Relaxed structures from a DFT study of randomly placed Si atoms on Ta sites in TaSi2 (P6222); 5.8 per 100 lattice sites, or 17% of the Ta sites

They can include metastable forms, forms that only their symmetry keeps from distorting, and reference structures, such as a clean host or a free molecule. Many lattices were held, and may come from another functional. Learned potentials proposed many of the starting structures, and made any amorphous part.

A periodic cell (137 Si and 52 Ta atoms), relaxed in PBEsol with the lattice free:
189
Lattice="-11.954 4.0922 -0.0651 2.3321 4.1293 -13.1642 -7.2435 -12.3785 -6.624" pbc="T T T"
Ta -10.866 -6.216 -18.681
Si -13.212 -4.833 -18.716
Si -8.524 -4.759 -18.733
Si -15.679 -3.482 -18.737
Ta -6.133 -6.192 -18.645
Si -9.788 -4.695 -16.569
Ta -7.305 -8.302 -16.489
Si -9.699 -7.162 -16.525
Si -4.918 -7.162 -16.47
Si -12.173 -5.6 -16.536
Si -7.329 -5.309 -16.527
Si -4.924 -4.736 -16.54
Ta -14.451 -4.188 -16.523
Si -11.959 -3.092 -16.517
Si -7.443 -2.792 -16.501
Si -9.536 -1.375 -16.53
Si -14.471 -1.329 -16.549
Si -12.016 -0.673 -16.517
Si -2.261 -2.906 -16.441
Si -7.012 0.226 -16.254
Si -5.458 -1.722 -15.425
Si -8.636 -3.335 -14.452
Ta -8.549 -6.139 -14.408
Si -11.093 0.674 -14.407
Si -9.025 2.129 -14.418
Si -8.565 -8.894 -14.312
Si -10.862 -7.579 -14.32
Si -6.16 -7.474 -14.258
Ta -13.296 -6.198 -14.324
Ta -3.769 -6.09 -14.293
Si -15.738 -4.784 -14.349
Si -10.943 -4.722 -14.338
Si -13.266 -3.454 -14.323
Ta -10.942 -1.974 -14.34
Si -13.358 -0.587 -14.342
Si -8.524 -0.513 -14.349
Ta 1.116 2.09 -14.253
Si -11.059 3.542 -14.336
Si -8.392 4.759 -14.305
Si -3.839 -3.325 -14.246
Ta -1.337 -1.987 -14.215
Si -3.662 -0.608 -14.191
Si -1.278 0.713 -14.249
Ta -3.659 2.047 -14.217
Si -6.128 3.373 -14.209
Si -6.194 -4.906 -14.1
Si -5.93 0.599 -14.144
Ta -10.862 -6.148 -12.156
Si -8.416 -4.727 -12.23
Si -15.628 -3.485 -12.177
Si -10.887 -3.413 -12.156
Si -6.041 -3.216 -12.248
Ta -8.428 -2.011 -12.168
Si -10.765 -0.599 -12.159
Ta -10.782 2.091 -12.164
Si -6.061 -8.853 -12.112
Si -10.589 -8.774 -12.134
Si -13.32 -7.523 -12.132
Si -8.416 -7.491 -12.147
Ta -15.659 -6.176 -12.149
Si -13.19 -4.766 -12.15
Si -3.433 -4.622 -12.082
Ta -13.234 -2.042 -12.138
Si -5.995 -0.75 -12.068
Si -13.234 0.699 -12.107
Si -8.387 0.763 -12.117
Si -8.355 3.385 -12.14
Si 1.191 3.462 -12.051
Si -10.856 4.779 -12.112
Si -6.069 4.759 -12.064
Si -1.277 4.781 -12.077
Ta -8.407 6.14 -12.099
Ta -3.617 -2.022 -11.964
Si -1.197 -0.62 -12.031
Si -3.686 0.672 -12.006
Ta -6.007 2.039 -11.995
Ta -1.249 2.069 -12.039
Si -3.575 3.45 -12.035
Si -5.497 -5.876 -11.935
Si -7.313 -11.054 -9.974
Ta -12.075 -8.328 -10.013
Si -14.453 -6.966 -9.959
Si -9.684 -6.947 -9.981
Si -12.072 -5.454 -9.979
Si -7.253 -5.494 -10.036
Si -16.849 -5.396 -9.973
Ta -14.472 -4.144 -9.954
Ta -9.645 -4.146 -9.991
Si -12.059 -2.839 -9.984
Si -9.625 -1.325 -9.984
Si -9.662 -9.586 -9.934
Ta -7.291 -8.236 -9.917
Ta -4.871 -4.131 -9.906
Si -7.249 -2.82 -9.906
Si -14.434 -1.347 -9.917
Ta -12.022 -0.024 -9.939
Ta -7.248 -0.02 -9.874
Si -9.633 1.286 -9.937
Si -0.057 1.307 -9.855
Si -2.46 2.72 -9.85
Si -11.999 2.773 -9.935
Si -7.261 2.774 -9.884
Ta -9.624 4.098 -9.926
Ta -4.858 4.062 -9.859
Si -7.242 5.385 -9.891
Si -9.615 6.836 -9.917
Si -4.932 -6.928 -9.785
Si -2.445 -2.812 -9.841
Si -4.904 -1.336 -9.81
Ta -2.457 -0.03 -9.834
Si -4.856 1.27 -9.821
Si -17.933 -6.537 -8.127
Ta -10.87 -10.337 -7.754
Si -13.293 -8.957 -7.768
Si -8.556 -8.921 -7.767
Si -10.83 -7.616 -7.828
Ta -13.27 -6.196 -7.794
Ta -8.552 -6.143 -7.838
Si -10.943 -4.779 -7.825
Si -13.205 -3.471 -7.782
Ta -10.894 -2.062 -7.849
Si -13.279 -0.642 -7.76
Si -15.478 -7.683 -7.733
Si -15.66 -4.751 -7.683
Si -6.206 -4.811 -7.708
Si -8.536 -3.387 -7.7
Si -3.662 -3.43 -7.683
Ta -1.265 -2.031 -7.679
Si -8.566 -0.734 -7.711
Si -3.727 -0.64 -7.661
Si -10.79 0.662 -7.746
Si -1.195 0.666 -7.669
Ta -8.466 2.03 -7.734
Ta 1.125 2.086 -7.66
Si -10.877 3.447 -7.732
Si -6.14 3.411 -7.672
Si -8.399 4.774 -7.719
Si -6.197 -7.423 -7.619
Ta -3.692 -6.144 -7.614
Ta -6.155 -2.029 -7.567
Si -6.106 0.751 -7.623
Ta -3.672 2.082 -7.638
Si -6.044 -9.3 -6.074
Si -8.661 -7.613 -5.692
Ta -10.895 -6.192 -5.677
Si -13.158 -7.612 -5.577
Si -13.14 -4.754 -5.595
Si -10.771 -3.522 -5.649
Ta -13.111 -2.044 -5.603
Si -10.658 -0.712 -5.587
Ta -15.553 -6.217 -5.503
Si -5.276 -5.884 -5.495
Si -8.545 -4.765 -5.496
Si -3.288 -4.619 -5.471
Ta -3.606 -2.029 -5.469
Si -1.159 -0.642 -5.475
Si -13.109 0.689 -5.536
Si -3.543 0.65 -5.481
Si -8.364 0.778 -5.469
Ta -10.77 2.026 -5.521
Ta -1.195 2.089 -5.506
Si -5.456 2.361 -5.513
Si -8.331 3.427 -5.537
Si -10.799 4.76 -5.542
Si -15.347 -3.495 -5.439
Si -6.12 -3.528 -5.444
Si -8.038 -1.749 -5.365
Si -5.823 -0.483 -5.419
Si -7.056 -6.673 -4.299
Si -12.183 -3.016 -3.419
Si -14.349 -1.457 -3.351
Si -7.165 2.638 -3.385
Ta -4.766 -4.167 -3.309
Si -7.117 -2.843 -3.25
Si -2.411 -2.848 -3.275
Si -4.797 -1.385 -3.262
Ta -11.949 -0.104 -3.332
Ta -2.405 -0.02 -3.264
Si -9.593 1.256 -3.314
Si -4.856 1.275 -3.296
Si -11.968 2.765 -3.346
Ta -9.575 4.095 -3.313
Si -9.632 -1.467 -3.244
Ta -7.222 -0.086 -3.243
Si -3.653 -0.657 -1.075
Si -5.97 0.622 -1.071
Si -1.181 0.67 -1.066
Ta -8.4 2.008 -1.115
Si -10.814 3.336 -1.145

A periodic cell (137 Si and 52 Ta atoms), relaxed in PBEsol with the lattice free:
189
Lattice="-2.4156 4.0904 13.1565 11.9258 -4.1841 6.5801 7.1152 12.3552 -0.0505" pbc="T T T"
Si 5.928 8.885 1.025
Si 1.183 0.755 1.098
Si 3.515 4.782 1.1
Ta 5.919 6.203 1.063
Ta 8.365 10.299 1.084
Si 7.201 2.63 3.207
Ta 7.093 8.252 3.207
Si 4.635 9.55 3.245
Si 4.733 -1.381 3.276
Ta 7.131 -0.1 3.334
Ta 2.376 0.003 3.289
Si 0.021 1.315 3.318
Si 4.759 1.268 3.278
Si 2.414 2.835 3.273
Ta 4.824 4.138 3.302
Si 2.414 5.528 3.284
Si 7.205 5.544 3.278
Si 4.652 6.926 3.261
Si 9.507 9.54 3.275
Si 7.13 11.022 3.271
Si 9.379 6.826 3.366
Si 12.866 8.867 5.267
Si 7.832 -1.846 5.439
Si 8.357 3.256 5.434
Si 13.071 3.362 5.437
Si 10.874 4.602 5.431
Si 4.101 5.808 5.426
Ta 13.037 6.143 5.358
Si 5.91 7.613 5.447
Si 10.676 7.62 5.364
Si 3.524 8.818 5.426
Si 8.271 8.884 5.428
Ta 5.851 10.293 5.439
Si 8.229 11.68 5.435
Si 5.968 13.024 5.428
Si 10.715 -0.779 5.505
Si 5.722 -0.592 5.491
Si 8.419 0.593 5.515
Si 3.578 0.674 5.481
Ta 10.717 1.94 5.458
Ta 5.987 2.044 5.481
Ta 1.237 2.08 5.459
Si 3.606 3.346 5.457
Si 6.33 4.712 5.486
Si 1.487 4.769 5.514
Si 15.391 7.49 5.492
Ta 10.624 10.298 5.469
Si 8.68 5.774 5.639
Si 13.127 7.545 7.55
Si 15.49 9.013 7.505
Ta 13.074 1.979 7.635
Si 10.745 3.415 7.637
Si 15.466 3.463 7.627
Si 13.03 4.747 7.586
Ta 5.895 6.146 7.646
Ta 10.627 6.13 7.557
Si 3.467 7.459 7.57
Si 8.262 7.499 7.569
Si 5.806 8.869 7.639
Si 10.614 8.851 7.624
Ta 3.462 10.248 7.615
Ta 8.249 10.295 7.637
Ta 13.105 10.267 7.588
Si 5.915 11.614 7.644
Si 10.705 11.701 7.63
Si 8.206 13.04 7.619
Si 5.352 14.096 7.642
Si 13.083 -0.781 7.654
Si 8.421 -0.748 7.703
Si 5.905 0.648 7.697
Si 10.695 0.59 7.69
Ta 8.349 2.004 7.712
Ta 3.556 2.055 7.694
Si 1.144 3.421 7.702
Si 5.993 3.439 7.67
Si 3.434 4.782 7.663
Ta 1.091 6.165 7.667
Si 16.002 6.458 7.684
Si 18.115 7.637 7.656
Ta 10.736 -2.102 7.78
Si 8.413 4.697 7.968
Si 14.249 6.76 9.727
Si 7.025 2.75 9.825
Ta 4.731 4.117 9.836
Ta 14.176 4.055 9.809
Si 11.821 5.43 9.75
Si 4.679 6.912 9.801
Si 9.442 6.867 9.819
Ta 16.649 8.126 9.804
Ta 2.293 8.237 9.82
Ta 7.073 8.241 9.816
Ta 11.874 8.194 9.786
Si 4.68 9.535 9.812
Si 9.477 9.496 9.8
Si 14.278 9.483 9.808
Si 7.074 11.048 9.833
Si 11.88 10.99 9.792
Ta 9.462 12.337 9.798
Ta 4.679 12.367 9.803
Si 7.055 13.763 9.79
Ta 7.153 -0.038 9.887
Si 9.539 1.092 9.904
Si 4.737 1.279 9.859
Si 11.881 2.677 9.861
Si 2.352 2.8 9.872
Si 9.511 3.455 9.911
Si 2.327 5.443 9.851
Si 7.07 5.446 9.936
Si 9.542 -1.412 9.957
Ta 11.941 -0.023 9.954
Ta -0.022 4.137 9.951
Si 10.517 4.764 11.915
Ta 5.902 2.047 12.015
Si 3.539 3.417 12.044
Ta 12.971 6.088 11.988
Ta 3.507 6.17 12.012
Si 10.604 7.543 11.985
Si 15.34 7.464 11.972
Si 5.805 7.558 11.998
Si 13.096 8.821 11.976
Si 3.548 8.888 12.018
Si 8.324 8.927 12.005
Ta 5.889 10.283 11.999
Ta 10.677 10.264 11.983
Si 3.446 11.703 12.007
Si 8.243 11.685 12.023
Si 13.018 11.673 12.012
Si 5.971 12.985 12.019
Si 10.71 12.982 11.986
Ta 8.299 14.375 12.019
Si 11.082 1.638 12.098
Si -1.27 3.376 12.091
Si 13.114 3.381 12.052
Si 8.163 3.527 12.058
Si 1.386 4.649 12.082
Si 5.845 4.873 12.135
Si -0.735 5.846 12.053
Ta 8.226 6.233 12.111
Si 1.146 7.604 12.056
Ta 15.45 10.223 12.075
Si 10.788 -0.943 12.222
Si 8.287 0.786 12.175
Si 5.947 0.635 14.22
Ta 3.544 2.028 14.219
Si 10.752 3.434 14.16
Si 12.984 4.705 14.203
Si 3.555 4.752 14.248
Ta 1.137 6.149 14.226
Ta 10.658 6.118 14.189
Si 6.349 6.523 14.207
Si 3.599 7.534 14.219
Si 13.035 7.473 14.185
Si 8.513 7.671 14.234
Si 15.188 8.698 14.197
Si 10.699 8.868 14.179
Si 5.858 8.98 14.233
Ta 13.045 10.222 14.169
Si 5.999 11.696 14.202
Si 10.757 11.699 14.16
Si 8.319 -0.584 14.253
Si 10.63 0.439 14.32
Si 1.249 3.433 14.273
Si 6 3.416 14.251
Si 8.205 4.781 14.261
Ta 8.342 10.307 14.254
Si 8.35 13.015 14.27
Si 8.614 2.291 14.422
Si 9.514 11.73 16.284
Si 7.082 2.543 16.418
Si 11.8 2.744 16.425
Ta 9.457 4.063 16.408
Si 7.014 5.348 16.406
Si 11.847 5.355 16.399
Si 9.491 6.78 16.42
Si 14.223 6.842 16.405
Ta 11.864 8.136 16.4
Ta 7.113 8.163 16.381
Si 9.496 9.297 16.369
Si 14.229 9.48 16.418
Si 11.931 10.914 16.379
Si 16.686 10.979 16.408
Ta 14.237 12.239 16.413
Si 11.823 13.562 16.381
Si 9.548 1.376 16.654
Si 10.706 4.615 18.609
Ta 13.031 6.092 18.611
Si 13.017 8.931 18.649
Ta 15.44 10.264 18.634
Si 8.254 0.643 18.702

A periodic cell (137 Si and 52 Ta atoms), relaxed in PBEsol with the lattice free:
189
Lattice="-4.7793 -0.0488 13.1952 11.8899 -4.1814 6.5914 7.1105 12.3692 -0.0679" pbc="T T T"
Si 1.163 0.782 1.097
Ta 3.625 2.107 1.107
Si 3.518 4.809 1.076
Si 5.977 8.95 1.073
Si 9.521 7.039 3.14
Si 7.208 10.833 3.115
Ta 2.385 -0.045 3.225
Si -0.076 1.26 3.249
Ta 11.873 8.225 3.244
Si 9.443 9.558 3.243
Si 4.74 -1.342 3.319
Si 4.795 1.329 3.329
Si 7.119 2.737 3.304
Si 2.33 2.77 3.256
Ta 4.75 4.105 3.279
Si 2.327 5.41 3.271
Si 7.07 5.417 3.275
Si 4.721 6.822 3.264
Ta 7.13 8.158 3.334
Si 4.722 9.306 3.273
Si 10.433 4.565 4.914
Si 8.446 6.383 5.209
Ta 1.1 1.998 5.423
Si 3.453 3.376 5.444
Ta 12.983 6.153 5.447
Si 10.645 7.592 5.433
Si 13.079 8.876 5.446
Ta 5.866 10.28 5.424
Ta 10.681 10.32 5.412
Ta 8.279 -2.101 5.48
Si 1.128 -0.75 5.473
Si 10.618 -0.685 5.493
Si 5.906 -0.632 5.497
Si -1.286 0.632 5.456
Si 3.499 0.734 5.5
Si 8.23 0.668 5.489
Ta 10.642 2.016 5.539
Si 8.262 3.414 5.5
Si 12.987 3.418 5.47
Si 1.175 4.748 5.457
Si 5.954 4.739 5.519
Ta 3.491 6.136 5.466
Si 15.36 7.543 5.462
Si 5.806 7.553 5.487
Si 3.546 8.844 5.471
Ta 5.878 2.06 5.567
Si 8.308 9.055 5.569
Si 11.084 6.314 7.499
Ta 10.708 -2.091 7.648
Si 1.19 3.394 7.614
Si 3.437 4.686 7.626
Si 13.049 4.713 7.636
Si 8.36 7.393 7.55
Si 3.515 7.548 7.649
Si 13.275 7.609 7.609
Si 17.865 7.551 7.649
Si 10.556 8.96 7.615
Ta 3.495 10.279 7.632
Si 5.894 11.72 7.61
Ta 5.988 -2.101 7.692
Si 3.646 -0.667 7.704
Si 8.372 -0.685 7.689
Si 13.135 -0.695 7.673
Si 5.982 0.554 7.71
Si 10.621 0.639 7.713
Si 1.289 0.67 7.723
Ta -1.203 2.006 7.705
Si 3.952 2.013 7.737
Ta 8.283 2.037 7.733
Ta 13.051 2.033 7.668
Si 15.523 3.43 7.663
Si 10.694 3.483 7.699
Si 8.264 4.819 7.672
Ta 1.142 6.142 7.654
Ta 5.862 6.143 7.704
Ta 15.498 6.143 7.697
Si 5.722 8.834 7.667
Si 15.554 8.893 7.686
Si 5.993 3.475 7.78
Si 7.898 10.092 7.84
Si 2.317 2.405 9.715
Si 4.643 4.584 9.82
Si 11.782 5.343 9.847
Si 2.288 5.414 9.84
Si 9.484 6.699 9.809
Si 14.188 6.785 9.843
Ta 11.867 8.09 9.759
Ta 7.085 8.23 9.83
Si 9.483 9.337 9.801
Si 7.201 -2.913 9.899
Si 4.893 -1.516 9.944
Si 9.478 -1.413 9.888
Si 2.615 -0.51 9.921
Ta 7.114 -0.083 9.922
Ta 11.855 -0.089 9.867
Ta -2.395 -0.03 9.931
Si 4.725 1.182 9.918
Si 9.471 1.22 9.904
Si 0.006 1.29 9.914
Si 7.044 2.726 9.948
Si 11.825 2.696 9.866
Ta 9.432 4.005 9.939
Ta 14.21 4.018 9.852
Ta 0.004 4.072 9.855
Si 7.145 5.377 9.863
Si 4.69 7.051 9.856
Si 16.669 7.549 9.884
Ta 2.308 8.225 9.878
Si 4.682 9.592 9.867
Si 7.114 11.098 9.911
Si 3.659 3.29 11.829
Si 3.181 6.549 11.783
Si 12.972 3.371 12.049
Si 5.93 4.635 12.049
Ta 13.028 6.095 12.048
Si 10.583 7.5 12.012
Si 15.377 7.536 12.036
Si 13.061 8.814 12.018
Ta 3.525 -2.119 12.087
Ta 8.283 -2.134 12.129
Si 5.871 -0.756 12.118
Si 10.615 -0.759 12.082
Si 3.51 0.621 12.12
Si 8.357 0.571 12.109
Si -1.135 0.675 12.104
Ta 5.919 1.93 12.136
Ta 10.67 1.968 12.089
Ta 1.224 2.079 12.114
Si -1.241 3.445 12.083
Si 8.226 3.363 12.102
Si 1.159 4.739 12.064
Si 10.713 4.683 12.078
Ta 8.256 6.11 12.077
Si 0.935 7.636 12.055
Si 5.867 7.552 12.056
Si 8.311 8.849 12.073
Ta 5.894 10.317 12.091
Si 3.427 11.664 12.056
Si 1.198 -0.616 12.159
Si 3.48 9.073 12.178
Si 3.556 4.979 13.677
Si 8.282 4.686 14.229
Si 12.979 4.694 14.246
Ta 5.933 6.136 14.244
Ta 10.668 6.108 14.239
Ta 1.17 6.173 14.222
Si 3.553 7.509 14.17
Si 8.367 7.53 14.247
Si 13.083 7.501 14.229
Si 5.951 8.846 14.23
Si 10.648 8.827 14.212
Si 4.144 10.633 14.235
Si 8.248 -3.546 14.315
Ta 5.917 -2.144 14.306
Si 8.346 -0.753 14.303
Si 3.605 -0.66 14.315
Si -0.867 -0.547 14.3
Si 5.884 0.59 14.322
Si 10.634 0.551 14.269
Ta 8.303 1.975 14.306
Ta 3.618 2.125 14.294
Si 6.02 3.389 14.303
Si 10.714 3.378 14.261
Si 1.285 3.484 14.29
Ta 8.376 10.291 14.291
Si 1.335 0.731 14.411
Si 4.459 4.373 15.929
Si 11.823 5.341 16.444
Si 7.179 5.367 16.362
Si 14.208 6.837 16.419
Ta 11.84 8.127 16.426
Si 9.488 9.273 16.438
Si 7.112 -2.917 16.495
Si 4.806 -1.46 16.531
Si 9.51 -1.423 16.486
Ta 7.088 -0.117 16.496
Si 4.665 1.191 16.499
Si 9.483 1.212 16.476
Si 7.057 2.682 16.524
Si 11.829 2.699 16.452
Ta 9.459 4.004 16.458
Si 9.46 6.772 16.453
Si 2.43 -0.646 16.566
Ta 13 6.101 18.608
Si 5.951 -3.538 18.671
Ta 8.311 -2.148 18.667
Si 8.333 0.564 18.677
Ta 10.632 1.98 18.663
Si 10.65 4.711 18.678
